Relaxed structures: I4/mmm WSi2(001) on Fm-3m TiC(100)

8 cells of WSi2(001) on 9 of TiC(100), with [1-10] along [011]; the film is strained by +1.3% and +1.3% in the plane and −0.3% along its normal. The learned potential PET-MAD placed the film on the substrate, for up to three pairs of terminations. DFT then relaxed up to 6 Å on each side of the interface, with the rest of the substrate held and the rest of the film rigid, and the same atoms of each slab alone.

The interface (54 C, 48 Si, 54 Ti and 24 W atoms), relaxed in r2SCAN+rVV10:
180
Lattice="9.1767 0 0 0 9.1767 0 0 0 36" pbc="T T F"
C -0.001 0 6.534
C 3.058 0 6.534
C 6.117 0 6.534
C -0.001 3.059 6.534
C 3.058 3.059 6.534
C 6.117 3.059 6.534
C -0.001 6.118 6.534
C 3.058 6.118 6.534
C 6.117 6.118 6.534
Ti 1.528 1.53 6.634
Ti 4.587 1.53 6.634
Ti 7.646 1.53 6.634
Ti 1.528 4.589 6.634
Ti 4.587 4.589 6.634
Ti 7.646 4.589 6.634
Ti 1.528 7.648 6.634
Ti 4.587 7.648 6.634
Ti 7.646 7.648 6.634
Ti 3.058 0.002 8.723
Ti 6.117 0.002 8.723
Ti 9.176 0.002 8.723
C 1.528 1.529 8.707
C 4.587 1.529 8.707
C 7.645 1.529 8.707
Ti 3.058 3.061 8.723
Ti 6.117 3.061 8.723
Ti 9.176 3.061 8.723
C 1.528 4.588 8.707
C 4.587 4.588 8.707
C 7.645 4.588 8.707
Ti 3.058 6.12 8.723
Ti 6.117 6.12 8.723
Ti 9.176 6.12 8.723
C 1.528 7.647 8.707
C 4.587 7.647 8.707
C 7.645 7.647 8.707
C 0 -0.001 10.86
C 3.058 -0.001 10.86
C 6.117 -0.001 10.86
Ti 1.528 1.532 10.868
Ti 4.587 1.532 10.868
Ti 7.646 1.532 10.868
C 0 3.058 10.86
C 3.058 3.058 10.86
C 6.117 3.058 10.86
Ti 1.528 4.591 10.868
Ti 4.587 4.591 10.868
Ti 7.646 4.591 10.868
C 0 6.117 10.86
C 3.058 6.117 10.86
C 6.117 6.117 10.86
Ti 1.528 7.65 10.868
Ti 4.587 7.65 10.868
Ti 7.646 7.65 10.868
Ti 0.001 0.002 13.013
Ti 3.06 0.002 13.014
Ti 6.119 0.005 13.011
C 1.531 1.529 13.044
C 4.587 1.529 13.026
C 7.651 1.529 13.026
Ti 3.064 3.061 13.011
Ti 6.118 3.06 13.002
Ti 9.174 3.061 13.011
C 1.531 4.593 13.043
C 4.587 4.593 13.026
C 7.651 4.592 13.027
Ti 0.002 6.12 13.013
Ti 3.06 6.12 13.014
Ti 6.119 6.116 13.011
C 1.531 7.65 13.031
C 4.587 7.649 13.044
C 7.652 7.649 13.042
Ti 1.532 1.542 15.144
Ti 1.532 4.583 15.146
Ti 4.602 7.649 15.143
Ti 7.644 7.649 15.146
C 0.01 0 15.207
Ti 4.573 1.513 15.154
Ti 7.668 1.515 15.153
C 0.013 3.061 15.201
C 3.05 3.061 15.2
C 6.12 3.061 15.151
Ti 4.574 4.609 15.154
Ti 7.667 4.607 15.152
C 0.008 6.124 15.204
C 3.06 6.128 15.21
C 6.12 6.13 15.201
Ti 1.535 7.651 15.155
C 3.058 9.174 15.214
C 6.12 9.168 15.2
Ti 6.118 3.06 17.14
Ti 6.133 0.008 17.261
C 4.578 1.519 17.34
Ti 3.066 3.068 17.26
Ti 9.17 3.067 17.263
C 4.577 4.604 17.35
Ti 0.025 6.143 17.27
Ti 3.039 6.141 17.279
Ti 6.133 6.112 17.264
Ti 0.024 9.155 17.275
Ti 3.04 9.159 17.285
C 7.664 1.517 17.355
C 7.665 4.606 17.362
C 1.533 7.65 17.394
C 1.534 1.543 17.539
C 1.534 4.598 17.493
C 7.664 7.65 17.476
C 4.609 7.65 17.558
Si 4.252 1.2 19.17
Si 7.992 1.162 19.195
Si 4.228 4.926 19.186
Si 8.008 4.954 19.206
Si 1.508 7.636 19.293
Si 1.519 3.005 19.388
Si 6.021 7.643 19.387
Si 6.112 3.056 19.599
W 1.495 0.725 20.538
W 1.496 5.35 20.52
W 3.767 7.628 20.544
W 8.392 7.629 20.512
W 6.097 0.69 20.686
W 3.738 3.048 20.686
W 8.456 3.047 20.687
W 6.097 5.406 20.687
Si 3.728 0.681 21.821
Si 8.455 0.678 21.826
Si 3.726 5.407 21.824
Si 8.457 5.411 21.827
Si 1.507 3.044 21.908
Si 1.486 7.623 21.858
Si 6.091 7.635 21.908
Si 6.096 3.047 21.97
Si 1.504 0.748 23.168
Si 6.09 0.749 23.225
Si 3.797 3.043 23.225
Si 8.388 3.044 23.224
Si 1.504 5.338 23.166
Si 6.09 5.341 23.224
Si 3.793 7.633 23.168
Si 8.384 7.633 23.165
W 3.796 0.75 24.477
W 8.385 0.75 24.477
W 1.502 3.044 24.477
W 6.091 3.044 24.477
W 3.796 5.338 24.477
W 8.385 5.338 24.477
W 1.502 7.632 24.477
W 6.091 7.632 24.477
Si 1.503 0.748 25.755
Si 6.091 0.748 25.755
Si 3.797 3.042 25.755
Si 8.386 3.042 25.755
Si 1.503 5.337 25.755
Si 6.091 5.337 25.755
Si 3.797 7.631 25.755
Si 8.386 7.631 25.755
Si 3.799 0.748 27.052
Si 8.387 0.748 27.052
Si 1.505 3.042 27.052
Si 6.093 3.042 27.052
Si 3.799 5.336 27.052
Si 8.387 5.336 27.052
Si 1.505 7.63 27.052
Si 6.093 7.63 27.052
W 1.503 0.749 28.308
W 6.091 0.749 28.308
W 3.797 3.043 28.308
W 8.386 3.043 28.308
W 1.503 5.338 28.308
W 6.091 5.338 28.308
W 3.797 7.632 28.308
W 8.386 7.632 28.308
Si 3.8 0.748 29.551
Si 8.388 0.748 29.551
Si 1.506 3.042 29.551
Si 6.094 3.042 29.551
Si 3.8 5.336 29.551
Si 8.388 5.336 29.551
Si 1.506 7.631 29.551
Si 6.094 7.631 29.551

The strained slab of I4/mmm WSi2(001) alone (48 Si and 24 W atoms), relaxed in r2SCAN+rVV10:
72
Lattice="9.1767 0 0 0 9.1767 0 0 0 24" pbc="T T F"
Si 3.815 0.76 6.935
Si 8.404 0.76 6.935
Si 1.521 3.054 6.935
Si 6.109 3.054 6.935
Si 3.815 5.348 6.935
Si 8.403 5.348 6.935
Si 1.521 7.643 6.935
Si 6.11 7.643 6.935
W 1.521 0.76 8.15
W 6.109 0.76 8.15
W 3.815 3.055 8.15
W 8.403 3.054 8.15
W 1.521 5.349 8.15
W 6.109 5.349 8.15
W 3.815 7.643 8.15
W 8.404 7.643 8.151
Si 3.816 0.76 9.416
Si 8.404 0.76 9.416
Si 1.521 3.055 9.416
Si 6.11 3.055 9.416
Si 3.815 5.349 9.417
Si 8.404 5.349 9.417
Si 1.521 7.643 9.416
Si 6.11 7.643 9.416
Si 1.521 0.761 10.707
Si 6.109 0.761 10.707
Si 3.815 3.055 10.707
Si 8.403 3.055 10.707
Si 1.521 5.349 10.707
Si 6.109 5.349 10.707
Si 3.815 7.643 10.707
Si 8.403 7.643 10.707
W 3.815 0.761 12.001
W 8.403 0.761 12.001
W 1.52 3.055 12.001
W 6.109 3.055 12.001
W 3.815 5.349 12.001
W 8.403 5.349 12.001
W 1.52 7.644 12.001
W 6.109 7.644 12.001
Si 1.522 0.759 13.279
Si 6.11 0.759 13.279
Si 3.816 3.054 13.279
Si 8.404 3.054 13.279
Si 1.522 5.348 13.279
Si 6.11 5.348 13.279
Si 3.816 7.642 13.279
Si 8.404 7.642 13.279
Si 3.817 0.759 14.576
Si 8.405 0.759 14.576
Si 1.523 3.053 14.576
Si 6.111 3.053 14.576
Si 3.817 5.347 14.576
Si 8.405 5.347 14.576
Si 1.523 7.641 14.576
Si 6.111 7.641 14.576
W 1.521 0.76 15.831
W 6.11 0.76 15.831
W 3.815 3.055 15.831
W 8.404 3.055 15.831
W 1.521 5.349 15.831
W 6.11 5.349 15.831
W 3.815 7.643 15.831
W 8.404 7.643 15.831
Si 3.818 0.759 17.075
Si 8.406 0.759 17.075
Si 1.524 3.054 17.075
Si 6.112 3.054 17.075
Si 3.818 5.348 17.075
Si 8.406 5.348 17.075
Si 1.524 7.642 17.075
Si 6.112 7.642 17.075
